Relaxed crystal structures

Ti4SiB6 (P-6m2), relaxed in r2SCAN:
{"group": "P-6m2", "cell": {"a": 3.013, "c": 13.681}, "sites": [["Si", "1c", "1/3", "2/3", 0], ["Ti", "2g", 0, 0, 0.1484], ["Ti", "2g", 0, 0, 0.3815], ["B", "2h", "1/3", "2/3", 0.2632], ["B", "2i", "2/3", "1/3", 0.2622], ["B", "1d", "1/3", "2/3", 0.5], ["B", "1f", "2/3", "1/3", 0.5]]}

Ti4SiB6 (Cmmm), relaxed in r2SCAN:
{"group": "Cmmm", "cell": {"a": 3.033, "b": 20.934, "c": 3.3}, "sites": [["Si", "2a", 0, 0, 0], ["Ti", "4j", 0, 0.4331, 0.5], ["Ti", "4j", 0, 0.1878, 0.5], ["B", "4i", 0, 0.1037, 0], ["B", "4i", 0, 0.3542, 0], ["B", "4i", 0, 0.2708, 0]]}

Ti2Nb2SiB6 (P-6m2), relaxed in r2SCAN:
{"group": "P-6m2", "cell": {"a": 3.075, "c": 13.55}, "sites": [["Si", "1c", "1/3", "2/3", 0], ["Nb", "2g", 0, 0, 0.1443], ["Ti", "2g", 0, 0, 0.3815], ["B", "2h", "1/3", "2/3", 0.2651], ["B", "2i", "2/3", "1/3", 0.2643], ["B", "1d", "1/3", "2/3", 0.5], ["B", "1f", "2/3", "1/3", 0.5]]}

Ti2SiB2 (P-6m2), relaxed in r2SCAN:
{"group": "P-6m2", "cell": {"a": 3, "c": 7.232}, "sites": [["Si", "1c", "1/3", "2/3", 0], ["Ti", "2g", 0, 0, 0.2817], ["B", "1d", "1/3", "2/3", 0.5], ["B", "1f", "2/3", "1/3", 0.5]]}

Ti4SiB7 (P-3m1), relaxed in r2SCAN:
{"group": "P-3m1", "cell": {"a": 3.016, "c": 28.569}, "sites": [["Si", "2d", "1/3", "2/3", 0.0341], ["Ti", "2c", 0, 0, 0.1061], ["Ti", "2c", 0, 0, 0.2174], ["Ti", "2c", 0, 0, 0.3307], ["Ti", "2c", 0, 0, 0.4434], ["B", "2d", "1/3", "2/3", 0.1608], ["B", "2d", "2/3", "1/3", 0.1603], ["B", "2d", "1/3", "2/3", 0.2741], ["B", "2d", "2/3", "1/3", 0.274], ["B", "2d", "1/3", "2/3", 0.3871], ["B", "2d", "2/3", "1/3", 0.387], ["B", "2d", "1/3", "2/3", 0.5]]}

Ti2SiB2 (P63/mmc), relaxed in r2SCAN:
{"group": "P6_3/mmc", "cell": {"a": 3.001, "c": 14.457}, "sites": [["Si", "2c", "1/3", "2/3", 0.25], ["Ti", "4e", 0, 0, 0.1092], ["B", "4f", "1/3", "2/3", -0.0012]]}

Ti20Si5B32 (P-62m), relaxed in r2SCAN:
{"group": "P-62m", "cell": {"a": 6.081, "c": 16.892}, "sites": [["Si", "2c", "1/3", "2/3", 0], ["Si", "3f", 0.2357, 0, 0], ["Ti", "2e", 0, 0, 0.1254], ["Ti", "6i", 0.5029, 0, 0.1195], ["Ti", "2e", 0, 0, 0.3095], ["Ti", "6i", 0.5, 0, 0.3096], ["Ti", "1b", 0, 0, 0.5], ["Ti", "3g", 0.4999, 0, 0.5], ["B", "4h", "1/3", "2/3", 0.2144], ["B", "12l", 0.1669, 0.3348, 0.2139], ["B", "4h", "1/3", "2/3", 0.4047], ["B", "12l", 0.1666, 0.3333, 0.4047]]}

Ti2Ta2SiB6 (P-6m2), relaxed in r2SCAN:
{"group": "P-6m2", "cell": {"a": 3.073, "c": 13.473}, "sites": [["Si", "1c", "1/3", "2/3", 0], ["Ta", "2g", 0, 0, 0.1429], ["Ti", "2g", 0, 0, 0.3809], ["B", "2h", "1/3", "2/3", 0.2638], ["B", "2i", "2/3", "1/3", 0.2628], ["B", "1d", "1/3", "2/3", 0.5], ["B", "1f", "2/3", "1/3", 0.5]]}

Ti3SiB4 (P63/mmc), relaxed in r2SCAN:
{"group": "P6_3/mmc", "cell": {"a": 3.01, "c": 20.897}, "sites": [["Si", "2c", "1/3", "2/3", 0.25], ["Ti", "2a", 0, 0, 0], ["Ti", "4e", 0, 0, 0.153], ["B", "4f", "1/3", "2/3", 0.0776], ["B", "4f", "2/3", "1/3", 0.0784]]}

Ti13Si3B20 (P-6m2), relaxed in r2SCAN:
{"group": "P-6m2", "cell": {"a": 3.015, "c": 44.235}, "sites": [["Si", "1c", "1/3", "2/3", 0], ["Si", "2i", "2/3", "1/3", 0.163], ["Ti", "2g", 0, 0, 0.0459], ["Ti", "2g", 0, 0, 0.1172], ["Ti", "2g", 0, 0, 0.2089], ["Ti", "2g", 0, 0, 0.281], ["Ti", "2g", 0, 0, 0.3542], ["Ti", "2g", 0, 0, 0.427], ["Ti", "1b", 0, 0, 0.5], ["B", "2h", "1/3", "2/3", 0.0819], ["B", "2i", "2/3", "1/3", 0.0812], ["B", "2h", "1/3", "2/3", 0.2441], ["B", "2i", "2/3", "1/3", 0.2444], ["B", "2h", "1/3", "2/3", 0.3175], ["B", "2i", "2/3", "1/3", 0.3176], ["B", "2h", "1/3", "2/3", 0.3906], ["B", "2i", "2/3", "1/3", 0.3906], ["B", "2h", "1/3", "2/3", 0.4635], ["B", "2i", "2/3", "1/3", 0.4635]]}

Ti2SiB2 (Cmmm), relaxed in r2SCAN:
{"group": "Cmmm", "cell": {"a": 3.03, "b": 5.16, "c": 7.319}, "sites": [["Ti", "4k", 0, 0, 0.2846], ["Si", "2b", 0.5, 0, 0], ["B", "4j", 0, 0.3334, 0.5]]}

Ti3Si2B2 (P-3m1), relaxed in r2SCAN:
{"group": "P-3m1", "cell": {"a": 2.974, "c": 11.323}, "sites": [["Ti", "1a", 0, 0, 0], ["Si", "2d", "1/3", "2/3", 0.1788], ["Ti", "2c", 0, 0, 0.3598], ["B", "2d", "1/3", "2/3", 0.5014]]}

Ti3Si2B2 (P-6m2), relaxed in r2SCAN:
{"group": "P-6m2", "cell": {"a": 2.971, "c": 11.361}, "sites": [["Ti", "1a", 0, 0, 0], ["Si", "2h", "1/3", "2/3", 0.1792], ["Ti", "2g", 0, 0, 0.3602], ["B", "1d", "1/3", "2/3", 0.5], ["B", "1f", "2/3", "1/3", 0.5]]}

Ti13Si3B20 (P-6m2), relaxed in PBEsol:
{"group": "P-6m2", "cell": {"a": 3.006, "c": 43.812}, "sites": [["Si", "1c", "1/3", "2/3", 0], ["Si", "2i", "2/3", "1/3", 0.1633], ["Ti", "2g", 0, 0, 0.0461], ["Ti", "2g", 0, 0, 0.1173], ["Ti", "2g", 0, 0, 0.2094], ["Ti", "2g", 0, 0, 0.2814], ["Ti", "2g", 0, 0, 0.3544], ["Ti", "2g", 0, 0, 0.4272], ["Ti", "1b", 0, 0, 0.5], ["B", "2h", "1/3", "2/3", 0.082], ["B", "2i", "2/3", "1/3", 0.0813], ["B", "2h", "1/3", "2/3", 0.2445], ["B", "2i", "2/3", "1/3", 0.2448], ["B", "2h", "1/3", "2/3", 0.3178], ["B", "2i", "2/3", "1/3", 0.3179], ["B", "2h", "1/3", "2/3", 0.3907], ["B", "2i", "2/3", "1/3", 0.3907], ["B", "2h", "1/3", "2/3", 0.4636], ["B", "2i", "2/3", "1/3", 0.4636]]}

Ti2Mo2SiB6 (Cmmm), relaxed in PBEsol:
{"group": "Cmmm", "cell": {"a": 3.039, "b": 21.434, "c": 3.144}, "sites": [["Si", "2a", 0, 0, 0], ["Mo", "4j", 0, 0.4299, 0.5], ["Ti", "4j", 0, 0.1886, 0.5], ["B", "4i", 0, 0.1058, 0], ["B", "4i", 0, 0.3518, 0], ["B", "4i", 0, 0.2701, 0]]}

Ti3MoSiB7 (Cmcm), relaxed in r2SCAN:
{"group": "Cmcm", "cell": {"a": 3.206, "b": 44.658, "c": 3.051}, "sites": [["Ti", "4c", 0, 0.4706, 0.25], ["Ti", "4c", 0, 0.5879, 0.25], ["Ti", "4c", 0, 0.353, 0.25], ["Mo", "4c", 0, 0.7058, 0.25], ["Si", "4c", 0, 0.7644, 0.25], ["B", "4c", 0, 0.0098, 0.25], ["B", "4c", 0, 0.0489, 0.25], ["B", "4c", 0, 0.9315, 0.25], ["B", "4c", 0, 0.8923, 0.25], ["B", "4c", 0, 0.1271, 0.25], ["B", "4c", 0, 0.1661, 0.25], ["B", "4c", 0, 0.8142, 0.25]]}

Ti3WSiB7 (Cmcm), relaxed in PBEsol:
{"group": "Cmcm", "cell": {"a": 3.175, "b": 44.639, "c": 3.045}, "sites": [["Ti", "4c", 0, 0.4707, 0.25], ["Ti", "4c", 0, 0.5878, 0.25], ["Ti", "4c", 0, 0.3534, 0.25], ["W", "4c", 0, 0.7054, 0.25], ["Si", "4c", 0, 0.7644, 0.25], ["B", "4c", 0, 0.0097, 0.25], ["B", "4c", 0, 0.0488, 0.25], ["B", "4c", 0, 0.9317, 0.25], ["B", "4c", 0, 0.8926, 0.25], ["B", "4c", 0, 0.1268, 0.25], ["B", "4c", 0, 0.1657, 0.25], ["B", "4c", 0, 0.8146, 0.25]]}

Ti4SiB7 (Cmcm), relaxed in PBEsol:
{"group": "Cmcm", "cell": {"a": 3.208, "b": 44.583, "c": 3.021}, "sites": [["Ti", "4c", 0, 0.4708, 0.25], ["Ti", "4c", 0, 0.5878, 0.25], ["Ti", "4c", 0, 0.3535, 0.25], ["Ti", "4c", 0, 0.7036, 0.25], ["Si", "4c", 0, 0.7647, 0.25], ["B", "4c", 0, 0.0097, 0.25], ["B", "4c", 0, 0.0488, 0.25], ["B", "4c", 0, 0.9317, 0.25], ["B", "4c", 0, 0.8926, 0.25], ["B", "4c", 0, 0.1268, 0.25], ["B", "4c", 0, 0.1662, 0.25], ["B", "4c", 0, 0.8144, 0.25]]}

Ti3TaSiB7 (Cmcm), relaxed in r2SCAN:
{"group": "Cmcm", "cell": {"a": 3.234, "b": 45.024, "c": 3.059}, "sites": [["Ti", "4c", 0, 0.4709, 0.25], ["Ti", "4c", 0, 0.5871, 0.25], ["Ti", "4c", 0, 0.3546, 0.25], ["Ta", "4c", 0, 0.7041, 0.25], ["Si", "4c", 0, 0.7641, 0.25], ["B", "4c", 0, 0.0096, 0.25], ["B", "4c", 0, 0.0484, 0.25], ["B", "4c", 0, 0.9323, 0.25], ["B", "4c", 0, 0.8934, 0.25], ["B", "4c", 0, 0.1257, 0.25], ["B", "4c", 0, 0.1647, 0.25], ["B", "4c", 0, 0.8158, 0.25]]}

Ti4SiB7 (Pmmm), relaxed in PBEsol:
{"group": "Pmmm", "cell": {"a": 3.206, "b": 3.021, "c": 44.7}, "sites": [["Ti", "1a", 0, 0, 0], ["Si", "2t", 0.5, 0.5, 0.0323], ["Si", "2q", 0, 0, 0.0612], ["Ti", "2t", 0.5, 0.5, 0.0928], ["Ti", "2s", 0.5, 0, 0.1496], ["Ti", "2t", 0.5, 0.5, 0.208], ["Ti", "2s", 0.5, 0, 0.2665], ["Ti", "2t", 0.5, 0.5, 0.3248], ["Ti", "2s", 0.5, 0, 0.3832], ["Ti", "2t", 0.5, 0.5, 0.4416], ["Ti", "1d", 0.5, 0, 0.5], ["B", "2q", 0, 0, 0.1103], ["B", "2r", 0, 0.5, 0.1299], ["B", "2r", 0, 0.5, 0.1692], ["B", "2q", 0, 0, 0.1886], ["B", "2q", 0, 0, 0.2275], ["B", "2r", 0, 0.5, 0.2469], ["B", "2r", 0, 0.5, 0.2859], ["B", "2q", 0, 0, 0.3053], ["B", "2q", 0, 0, 0.3443], ["B", "2r", 0, 0.5, 0.3637], ["B", "2r", 0, 0.5, 0.4027], ["B", "2q", 0, 0, 0.4221], ["B", "2q", 0, 0, 0.4611], ["B", "2r", 0, 0.5, 0.4805]]}

Ti4SiB7 (Pmmm), relaxed in r2SCAN:
{"group": "Pmmm", "cell": {"a": 3.241, "b": 3.028, "c": 44.807}, "sites": [["Ti", "1a", 0, 0, 0], ["Si", "2t", 0.5, 0.5, 0.0324], ["Si", "2q", 0, 0, 0.061], ["Ti", "2t", 0.5, 0.5, 0.0926], ["Ti", "2s", 0.5, 0, 0.1495], ["Ti", "2t", 0.5, 0.5, 0.2079], ["Ti", "2s", 0.5, 0, 0.2664], ["Ti", "2t", 0.5, 0.5, 0.3247], ["Ti", "2s", 0.5, 0, 0.3832], ["Ti", "2t", 0.5, 0.5, 0.4416], ["Ti", "1d", 0.5, 0, 0.5], ["B", "2q", 0, 0, 0.1102], ["B", "2r", 0, 0.5, 0.1298], ["B", "2r", 0, 0.5, 0.169], ["B", "2q", 0, 0, 0.1885], ["B", "2q", 0, 0, 0.2274], ["B", "2r", 0, 0.5, 0.2468], ["B", "2r", 0, 0.5, 0.2858], ["B", "2q", 0, 0, 0.3053], ["B", "2q", 0, 0, 0.3442], ["B", "2r", 0, 0.5, 0.3637], ["B", "2r", 0, 0.5, 0.4026], ["B", "2q", 0, 0, 0.4221], ["B", "2q", 0, 0, 0.4611], ["B", "2r", 0, 0.5, 0.4805]]}
